Relaxed structures: P2/c InTaO4(010) on Cmcm Ca3VN3(100)

2 cells of InTaO4(010) on 1 of Ca3VN3(100), with [100] along [001]; the film is strained by +4.6% and −0.3% in the plane and −2.2% along its normal. The learned potential PET-MAD placed the film on the substrate, for up to three pairs of terminations. DFT then relaxed up to 6 Å on each side of the interface, with the rest of the substrate held and the rest of the film rigid, and the same atoms of each slab alone.

The interface (36 Ca, 16 In, 36 N, 64 O, 16 Ta and 12 V atoms), relaxed in r2SCAN+rVV10:
180
Lattice="5.0464 0 0 0 10.3174 0 0 0 61.44" pbc="T T F"
Ca 3.779 1.052 6.89
Ca 1.253 9.262 6.893
N 1.248 1.168 7.176
N 3.774 9.152 7.182
V 1.262 2.07 8.708
V 3.784 8.243 8.709
N 1.251 3.869 8.799
Ca 3.778 4.103 8.806
Ca 1.256 6.209 8.797
N 3.774 6.444 8.793
N 1.257 1.303 10.351
N 3.781 9.006 10.355
Ca 3.783 1.162 10.514
Ca 1.259 9.144 10.515
Ca 1.256 3.953 11.161
Ca 3.779 6.368 11.16
N 3.777 3.891 11.307
N 1.251 6.432 11.305
Ca 1.262 1.119 12.931
N 3.785 1.311 12.931
V 3.785 3.124 12.931
V 1.262 7.194 12.931
N 1.262 9.007 12.931
Ca 3.785 9.199 12.931
N 3.785 3.875 14.575
N 1.262 6.442 14.575
Ca 1.262 3.966 14.747
Ca 3.785 6.351 14.747
Ca 3.785 1.192 15.364
Ca 1.262 9.125 15.364
N 1.262 1.284 15.536
N 3.785 9.034 15.536
V 1.262 2.035 17.179
N 1.262 3.848 17.179
Ca 3.785 4.04 17.179
Ca 1.262 6.277 17.179
N 3.785 6.47 17.179
V 3.785 8.282 17.179
N 1.262 1.284 18.822
N 3.785 9.034 18.822
Ca 3.785 1.192 18.995
Ca 1.262 9.125 18.995
Ca 1.262 3.966 19.611
Ca 3.785 6.351 19.611
N 3.785 3.875 19.784
N 1.262 6.442 19.784
Ca 1.262 1.119 21.427
N 3.785 1.311 21.427
V 3.785 3.124 21.427
V 1.262 7.194 21.427
N 1.262 9.007 21.427
Ca 3.785 9.199 21.427
N 3.785 3.875 23.07
N 1.262 6.442 23.07
Ca 1.262 3.966 23.242
Ca 3.785 6.351 23.242
Ca 3.785 1.192 23.859
Ca 1.262 9.125 23.859
N 1.262 1.284 24.031
N 3.785 9.034 24.031
V 1.262 2.035 25.675
N 1.262 3.848 25.675
Ca 3.785 4.04 25.675
Ca 1.262 6.277 25.675
N 3.785 6.47 25.675
V 3.785 8.282 25.675
N 1.276 1.249 27.227
N 3.807 9.021 27.312
Ca 3.789 1.177 27.622
Ca 1.288 9.19 27.594
N 1.194 6.541 27.965
Ca 3.757 6.26 28.064
Ca 1.314 3.938 28.323
N 3.859 3.661 28.479
V 1.284 6.968 29.667
N 3.711 1.107 30.043
N 1.405 8.769 29.996
Ca 3.85 9.108 29.954
V 3.868 2.836 30.114
N 1.814 5.541 30.502
Ca 1.452 0.579 31.265
N 4.043 3.578 31.719
Ca 3.889 5.974 31.699
Ca 1.416 4.045 32.179
O 0.288 0.185 33.216
O 2.3 1.883 33.231
O 2.378 6.291 33.23
In 3.942 8.744 33.446
O 5.013 5.187 33.595
In 3.849 3.313 33.886
Ta 1.365 0.874 34.574
Ta 1.286 6.06 34.661
O 0.368 7.768 34.908
O 2.49 9.642 34.94
O 2.321 4.294 34.958
O 0.233 2.45 35.081
O 2.486 1.867 36.115
O 2.457 6.99 36.134
O 0.316 10.256 36.131
O 0.318 5.062 36.255
Ta 1.396 8.642 36.535
Ta 1.393 3.451 36.629
In 3.911 0.887 37.363
In 3.901 6.068 37.398
O 2.708 4.253 37.733
O 0.101 7.862 37.691
O 2.705 9.406 37.694
O 0.09 2.651 37.764
O 0.082 0.114 39.06
O 2.702 1.673 39.062
O 0.082 5.273 39.06
O 2.702 6.832 39.062
In 3.915 3.473 39.415
In 3.915 8.632 39.415
Ta 1.391 0.894 40.198
Ta 1.391 6.053 40.198
O 0.337 2.523 40.634
O 2.445 4.425 40.632
O 0.337 7.682 40.634
O 2.445 9.584 40.632
O 2.446 1.847 41.798
O 0.334 5.099 41.796
O 2.446 7.005 41.798
O 0.334 10.258 41.796
Ta 1.39 3.474 42.233
Ta 1.39 8.633 42.233
In 3.914 0.894 43.016
In 3.914 6.053 43.016
O 0.083 2.692 43.372
O 2.702 4.253 43.371
O 0.083 7.85 43.372
O 2.702 9.412 43.371
O 0.082 0.114 44.712
O 2.702 1.673 44.714
O 0.082 5.273 44.712
O 2.702 6.832 44.714
In 3.915 3.473 45.068
In 3.915 8.632 45.068
Ta 1.391 0.894 45.85
Ta 1.391 6.053 45.85
O 0.337 2.523 46.286
O 2.445 4.425 46.284
O 0.337 7.682 46.286
O 2.445 9.584 46.284
O 0.334 5.099 47.448
O 0.334 10.258 47.448
O 2.446 1.847 47.45
O 2.446 7.005 47.45
Ta 1.39 3.474 47.885
Ta 1.39 8.633 47.885
In 3.914 0.894 48.668
In 3.914 6.053 48.668
O 0.083 2.692 49.024
O 2.702 4.253 49.023
O 0.083 7.85 49.024
O 2.702 9.412 49.023
O 0.083 0.11 50.343
O 2.703 1.677 50.346
O 0.083 5.268 50.343
O 2.703 6.836 50.346
In 3.915 3.474 50.727
In 3.915 8.632 50.727
Ta 1.392 0.893 51.461
Ta 1.392 6.052 51.461
O 0.337 2.503 51.922
O 2.449 4.447 51.919
O 0.337 7.662 51.922
O 2.449 9.606 51.919
O 2.464 1.893 53.076
O 0.314 5.052 53.071
O 2.464 7.052 53.076
O 0.314 10.21 53.071
Ta 1.384 3.47 53.593
Ta 1.384 8.629 53.593
In 3.91 0.887 54.111
In 3.91 6.046 54.111
O 0.168 2.489 54.646
O 2.6 4.451 54.648
O 0.168 7.648 54.646
O 2.6 9.609 54.648

The strained slab of P2/c InTaO4(010) alone (16 In, 64 O and 16 Ta atoms), relaxed in r2SCAN+rVV10:
96
Lattice="5.0464 0 0 0 10.3174 0 0 0 34.56" pbc="T T F"
O 2.619 1.88 6.666
O 0.191 5.084 6.666
O 2.619 7.039 6.666
O 0.191 10.243 6.666
In 3.928 3.482 7.195
In 3.928 8.64 7.195
Ta 1.405 0.903 7.721
Ta 1.405 6.061 7.721
O 0.327 2.482 8.251
O 2.485 4.484 8.251
O 0.327 7.64 8.251
O 2.485 9.643 8.251
O 2.463 1.875 9.392
O 0.35 5.091 9.392
O 2.463 7.034 9.392
O 0.35 10.249 9.392
Ta 1.406 3.482 9.853
Ta 1.406 8.641 9.853
In 3.929 0.903 10.593
In 3.929 6.062 10.593
O 0.097 2.699 10.974
O 2.716 4.266 10.973
O 0.097 7.857 10.974
O 2.716 9.425 10.973
O 0.096 0.123 12.297
O 2.716 1.682 12.299
O 0.096 5.282 12.297
O 2.716 6.841 12.299
In 3.929 3.482 12.653
In 3.929 8.641 12.653
Ta 1.405 0.904 13.436
Ta 1.405 6.062 13.436
O 0.352 2.532 13.871
O 2.46 4.434 13.87
O 0.352 7.691 13.871
O 2.46 9.593 13.87
O 2.461 1.856 15.035
O 0.349 5.109 15.033
O 2.461 7.015 15.035
O 0.349 10.267 15.033
Ta 1.405 3.483 15.47
Ta 1.405 8.642 15.47
In 3.928 0.903 16.253
In 3.928 6.062 16.253
O 0.097 2.701 16.609
O 2.717 4.263 16.608
O 0.097 7.86 16.609
O 2.717 9.421 16.608
O 0.096 0.123 17.949
O 0.096 5.282 17.949
O 2.716 1.682 17.951
O 2.716 6.841 17.951
In 3.929 3.482 18.305
In 3.929 8.641 18.305
Ta 1.405 0.904 19.088
Ta 1.405 6.062 19.088
O 0.352 2.532 19.524
O 2.46 4.434 19.522
O 0.352 7.691 19.524
O 2.46 9.593 19.522
O 2.461 1.856 20.688
O 0.349 5.109 20.685
O 2.461 7.015 20.688
O 0.349 10.267 20.685
Ta 1.405 3.483 21.122
Ta 1.405 8.642 21.122
In 3.928 0.903 21.905
In 3.928 6.062 21.905
O 0.097 2.701 22.262
O 2.717 4.263 22.261
O 0.097 7.86 22.262
O 2.717 9.421 22.261
O 0.098 0.119 23.581
O 2.717 1.687 23.584
O 0.098 5.278 23.581
O 2.717 6.845 23.584
In 3.93 3.483 23.964
In 3.93 8.642 23.964
Ta 1.407 0.902 24.699
Ta 1.407 6.061 24.699
O 0.352 2.513 25.159
O 2.464 4.457 25.157
O 0.352 7.671 25.159
O 2.464 9.615 25.157
O 2.479 1.903 26.313
O 0.329 5.061 26.308
O 2.479 7.062 26.313
O 0.329 10.22 26.308
Ta 1.399 3.479 26.831
Ta 1.399 8.638 26.831
In 3.925 0.897 27.349
In 3.925 6.055 27.349
O 0.183 2.498 27.883
O 2.615 4.46 27.886
O 0.183 7.657 27.883
O 2.615 9.619 27.886
